Relaxed structures from a DFT study of Ta(NH3) adsorbed on N-terminated ε-TaN(10-11)

They can include metastable forms and reference structures, such as a clean host or a free molecule. Learned potentials proposed many of the starting structures, and made any amorphous part.

A slab (H3N49Ta49), relaxed in rev-vdW-DF2 with the first 56 atoms held:
101
Lattice="10.7408 0 0 0 10.4199 0 0 0 25" pbc="T T F"
N 3.712 1.023 6
N 9.083 3.628 6
N 3.712 6.233 6
N 9.083 8.838 6
Ta 5.541 0 6.553
Ta 0.17 2.605 6.553
Ta 5.541 5.21 6.553
Ta 0.17 7.815 6.553
Ta 2.224 0 6.961
N 7.594 0.559 6.961
Ta 7.594 2.605 6.961
N 2.224 3.164 6.961
Ta 2.224 5.21 6.961
N 7.594 5.769 6.961
Ta 7.594 7.815 6.961
N 2.224 8.374 6.961
Ta 9.648 0 7.369
Ta 4.277 2.605 7.369
Ta 9.648 5.21 7.369
Ta 4.277 7.815 7.369
N 0.735 1.023 7.922
N 6.106 3.628 7.922
N 0.735 6.233 7.922
N 6.106 8.838 7.922
N 5.292 1.023 8.447
N 10.662 3.628 8.447
N 5.292 6.233 8.447
N 10.662 8.838 8.447
Ta 7.12 0 9
Ta 1.75 2.605 9
Ta 7.12 5.21 9
Ta 1.75 7.815 9
Ta 3.803 0 9.408
N 9.174 0.559 9.408
Ta 9.174 2.605 9.408
N 3.803 3.164 9.408
Ta 3.803 5.21 9.408
N 9.174 5.769 9.408
Ta 9.174 7.815 9.408
N 3.803 8.374 9.408
Ta 0.486 0 9.816
Ta 5.857 2.605 9.816
Ta 0.486 5.21 9.816
Ta 5.857 7.815 9.816
N 2.315 1.023 10.369
N 7.685 3.628 10.369
N 2.315 6.233 10.369
N 7.685 8.838 10.369
N 6.872 1.023 10.894
N 1.501 3.628 10.894
N 6.872 6.233 10.894
N 1.501 8.838 10.894
Ta 8.7 0 11.447
Ta 3.33 2.605 11.447
Ta 8.7 5.21 11.447
Ta 3.33 7.815 11.447
N 0.017 0.568 11.83
Ta 5.399 5.184 11.85
Ta 0.015 2.604 11.853
N 5.381 3.146 11.862
N 0.016 5.768 11.86
Ta 0.026 7.808 11.867
N 5.384 8.369 11.856
Ta 5.382 10.412 11.856
Ta 2.075 10.401 12.248
Ta 7.432 2.608 12.269
Ta 2.074 5.21 12.273
Ta 7.438 7.81 12.275
N 3.891 1.023 12.794
N 9.267 3.633 12.806
N 3.92 6.219 12.787
N 9.262 8.84 12.79
N 8.393 1.01 13.335
N 3.042 3.597 13.344
N 3.075 8.788 13.343
N 8.427 6.224 13.358
Ta 10.276 0.044 13.868
Ta 4.973 2.58 13.941
Ta 10.349 5.247 13.944
Ta 4.996 7.792 13.928
N 1.589 0.568 14.193
Ta 1.489 2.615 14.309
N 6.996 3.182 14.323
Ta 6.883 5.194 14.269
N 1.658 5.793 14.343
Ta 1.544 7.807 14.299
N 7.015 8.388 14.346
Ta 6.853 10.403 14.29
Ta 9.097 2.64 14.602
Ta 3.732 5.236 14.592
Ta 9.131 7.903 14.605
Ta 3.665 10.377 14.671
N 5.361 0.939 15.166
N 0.001 3.621 15.176
N 5.389 6.168 15.167
N 0.059 8.908 15.329
Ta 1.212 10.397 16.087
H 0.813 2.146 17.668
N 1.327 1.291 17.93
H 2.317 1.556 18.016
H 0.991 0.966 18.844

A slab (H3N49Ta49), relaxed in rev-vdW-DF2 with the first 56 atoms held:
101
Lattice="10.7408 0 0 0 10.4199 0 0 0 25" pbc="T T F"
N 3.712 1.023 6
N 9.083 3.628 6
N 3.712 6.233 6
N 9.083 8.838 6
Ta 5.541 0 6.553
Ta 0.17 2.605 6.553
Ta 5.541 5.21 6.553
Ta 0.17 7.815 6.553
Ta 2.224 0 6.961
N 7.594 0.559 6.961
Ta 7.594 2.605 6.961
N 2.224 3.164 6.961
Ta 2.224 5.21 6.961
N 7.594 5.769 6.961
Ta 7.594 7.815 6.961
N 2.224 8.374 6.961
Ta 9.648 0 7.369
Ta 4.277 2.605 7.369
Ta 9.648 5.21 7.369
Ta 4.277 7.815 7.369
N 0.735 1.023 7.922
N 6.106 3.628 7.922
N 0.735 6.233 7.922
N 6.106 8.838 7.922
N 5.292 1.023 8.447
N 10.662 3.628 8.447
N 5.292 6.233 8.447
N 10.662 8.838 8.447
Ta 7.12 0 9
Ta 1.75 2.605 9
Ta 7.12 5.21 9
Ta 1.75 7.815 9
Ta 3.803 0 9.408
N 9.174 0.559 9.408
Ta 9.174 2.605 9.408
N 3.803 3.164 9.408
Ta 3.803 5.21 9.408
N 9.174 5.769 9.408
Ta 9.174 7.815 9.408
N 3.803 8.374 9.408
Ta 0.486 0 9.816
Ta 5.857 2.605 9.816
Ta 0.486 5.21 9.816
Ta 5.857 7.815 9.816
N 2.315 1.023 10.369
N 7.685 3.628 10.369
N 2.315 6.233 10.369
N 7.685 8.838 10.369
N 6.872 1.023 10.894
N 1.501 3.628 10.894
N 6.872 6.233 10.894
N 1.501 8.838 10.894
Ta 8.7 0 11.447
Ta 3.33 2.605 11.447
Ta 8.7 5.21 11.447
Ta 3.33 7.815 11.447
N 0.017 0.568 11.83
Ta 5.399 5.184 11.85
Ta 0.015 2.604 11.853
N 5.381 3.146 11.862
N 0.016 5.768 11.86
Ta 0.026 7.808 11.867
N 5.384 8.369 11.856
Ta 5.382 10.413 11.856
Ta 2.075 10.401 12.248
Ta 7.432 2.608 12.269
Ta 2.074 5.21 12.273
Ta 7.437 7.81 12.276
N 3.891 1.023 12.794
N 9.267 3.633 12.806
N 3.92 6.219 12.787
N 9.262 8.839 12.79
N 8.393 1.01 13.335
N 3.042 3.597 13.344
N 3.075 8.788 13.343
N 8.427 6.225 13.358
Ta 10.276 0.044 13.867
Ta 4.973 2.58 13.941
Ta 10.349 5.247 13.944
Ta 4.996 7.792 13.928
N 1.589 0.568 14.192
Ta 1.489 2.615 14.308
N 6.996 3.182 14.324
Ta 6.883 5.194 14.27
N 1.658 5.793 14.343
Ta 1.545 7.807 14.299
N 7.015 8.388 14.346
Ta 6.853 10.403 14.29
Ta 9.097 2.64 14.602
Ta 3.732 5.236 14.592
Ta 9.131 7.903 14.605
Ta 3.664 10.378 14.672
N 5.361 0.939 15.166
N 0.002 3.621 15.177
N 5.389 6.168 15.167
N 0.06 8.908 15.329
Ta 1.208 10.402 16.086
H 0.795 2.166 17.633
N 1.298 1.312 17.92
H 2.287 1.575 18.028
H 0.938 0.999 18.829

A slab (H3N49Ta49), relaxed in rev-vdW-DF2 with the first 56 atoms held:
101
Lattice="10.7408 0 0 0 10.4199 0 0 0 25" pbc="T T F"
N 3.712 1.023 6
N 9.083 3.628 6
N 3.712 6.233 6
N 9.083 8.838 6
Ta 5.541 0 6.553
Ta 0.17 2.605 6.553
Ta 5.541 5.21 6.553
Ta 0.17 7.815 6.553
Ta 2.224 0 6.961
N 7.594 0.559 6.961
Ta 7.594 2.605 6.961
N 2.224 3.164 6.961
Ta 2.224 5.21 6.961
N 7.594 5.769 6.961
Ta 7.594 7.815 6.961
N 2.224 8.374 6.961
Ta 9.648 0 7.369
Ta 4.277 2.605 7.369
Ta 9.648 5.21 7.369
Ta 4.277 7.815 7.369
N 0.735 1.023 7.922
N 6.106 3.628 7.922
N 0.735 6.233 7.922
N 6.106 8.838 7.922
N 5.292 1.023 8.447
N 10.662 3.628 8.447
N 5.292 6.233 8.447
N 10.662 8.838 8.447
Ta 7.12 0 9
Ta 1.75 2.605 9
Ta 7.12 5.21 9
Ta 1.75 7.815 9
Ta 3.803 0 9.408
N 9.174 0.559 9.408
Ta 9.174 2.605 9.408
N 3.803 3.164 9.408
Ta 3.803 5.21 9.408
N 9.174 5.769 9.408
Ta 9.174 7.815 9.408
N 3.803 8.374 9.408
Ta 0.486 0 9.816
Ta 5.857 2.605 9.816
Ta 0.486 5.21 9.816
Ta 5.857 7.815 9.816
N 2.315 1.023 10.369
N 7.685 3.628 10.369
N 2.315 6.233 10.369
N 7.685 8.838 10.369
N 6.872 1.023 10.894
N 1.501 3.628 10.894
N 6.872 6.233 10.894
N 1.501 8.838 10.894
Ta 8.7 0 11.447
Ta 3.33 2.605 11.447
Ta 8.7 5.21 11.447
Ta 3.33 7.815 11.447
N 5.388 3.173 11.83
Ta 0.029 7.789 11.85
N 0.014 0.554 11.856
Ta 0.012 2.598 11.856
Ta 5.385 5.209 11.853
N 0.011 5.751 11.862
N 5.386 8.373 11.86
Ta 5.396 10.413 11.867
Ta 7.446 2.587 12.248
Ta 2.062 5.213 12.269
Ta 7.445 7.815 12.273
Ta 2.067 10.415 12.275
N 3.892 1.025 12.79
N 9.261 3.628 12.794
N 3.897 6.238 12.806
N 9.291 8.824 12.787
N 8.445 0.973 13.342
N 3.023 3.615 13.335
N 8.412 6.202 13.344
N 3.057 8.829 13.358
Ta 4.905 2.649 13.868
Ta 10.343 5.185 13.941
Ta 4.979 7.852 13.944
Ta 10.366 10.397 13.928
N 6.96 3.173 14.193
N 1.645 0.573 14.345
Ta 1.483 2.588 14.29
Ta 6.859 5.22 14.309
N 1.626 5.787 14.323
Ta 1.512 7.799 14.27
N 7.029 8.398 14.343
Ta 6.915 10.412 14.299
Ta 3.76 0.088 14.605
Ta 3.726 5.245 14.602
Ta 9.102 7.84 14.592
Ta 9.035 2.562 14.671
N 10.731 3.544 15.166
N 5.372 6.226 15.176
N 0.018 8.773 15.167
N 5.43 1.093 15.329
Ta 6.583 2.583 16.087
H 6.171 4.746 17.677
N 6.698 3.897 17.93
H 7.687 4.173 18.002
H 6.38 3.565 18.848

A slab (H3N49Ta49), relaxed in rev-vdW-DF2 with the first 56 atoms held:
101
Lattice="10.7408 0 0 0 10.4199 0 0 0 25" pbc="T T F"
N 3.712 1.023 6
N 9.083 3.628 6
N 3.712 6.233 6
N 9.083 8.838 6
Ta 5.541 0 6.553
Ta 0.17 2.605 6.553
Ta 5.541 5.21 6.553
Ta 0.17 7.815 6.553
Ta 2.224 0 6.961
N 7.594 0.559 6.961
Ta 7.594 2.605 6.961
N 2.224 3.164 6.961
Ta 2.224 5.21 6.961
N 7.594 5.769 6.961
Ta 7.594 7.815 6.961
N 2.224 8.374 6.961
Ta 9.648 0 7.369
Ta 4.277 2.605 7.369
Ta 9.648 5.21 7.369
Ta 4.277 7.815 7.369
N 0.735 1.023 7.922
N 6.106 3.628 7.922
N 0.735 6.233 7.922
N 6.106 8.838 7.922
N 5.292 1.023 8.447
N 10.662 3.628 8.447
N 5.292 6.233 8.447
N 10.662 8.838 8.447
Ta 7.12 0 9
Ta 1.75 2.605 9
Ta 7.12 5.21 9
Ta 1.75 7.815 9
Ta 3.803 0 9.408
N 9.174 0.559 9.408
Ta 9.174 2.605 9.408
N 3.803 3.164 9.408
Ta 3.803 5.21 9.408
N 9.174 5.769 9.408
Ta 9.174 7.815 9.408
N 3.803 8.374 9.408
Ta 0.486 0 9.816
Ta 5.857 2.605 9.816
Ta 0.486 5.21 9.816
Ta 5.857 7.815 9.816
N 2.315 1.023 10.369
N 7.685 3.628 10.369
N 2.315 6.233 10.369
N 7.685 8.838 10.369
N 6.872 1.023 10.894
N 1.501 3.628 10.894
N 6.872 6.233 10.894
N 1.501 8.838 10.894
Ta 8.7 0 11.447
Ta 3.33 2.605 11.447
Ta 8.7 5.21 11.447
Ta 3.33 7.815 11.447
N 0.017 5.778 11.83
Ta 5.399 10.394 11.85
N 0.016 0.558 11.86
Ta 0.026 2.598 11.868
N 5.384 3.159 11.856
Ta 5.382 5.203 11.856
Ta 0.014 7.814 11.852
N 5.381 8.356 11.862
Ta 2.075 5.191 12.248
Ta 2.074 0 12.273
Ta 7.437 2.6 12.276
Ta 7.432 7.818 12.269
N 3.92 1.009 12.787
N 9.262 3.63 12.79
N 3.891 6.233 12.794
N 9.267 8.843 12.806
N 3.075 3.579 13.343
N 8.393 6.22 13.335
N 3.042 8.807 13.344
N 8.427 1.015 13.358
Ta 10.349 0.037 13.944
Ta 4.996 2.582 13.928
Ta 10.276 5.253 13.867
Ta 4.973 7.79 13.941
N 1.589 5.778 14.192
N 1.658 0.583 14.343
Ta 1.544 2.597 14.299
N 7.015 3.178 14.346
Ta 6.853 5.193 14.29
Ta 1.489 7.825 14.308
N 6.996 8.392 14.323
Ta 6.883 10.404 14.27
Ta 3.732 0.026 14.592
Ta 9.131 2.693 14.605
Ta 9.097 7.85 14.602
Ta 3.664 5.168 14.672
N 5.389 0.958 15.167
N 5.361 6.149 15.166
N 0.001 8.831 15.177
N 0.06 3.698 15.33
Ta 1.206 5.194 16.086
H 0.774 7.378 17.632
N 1.293 6.532 17.914
H 2.28 6.809 18.009
H 0.949 6.217 18.829
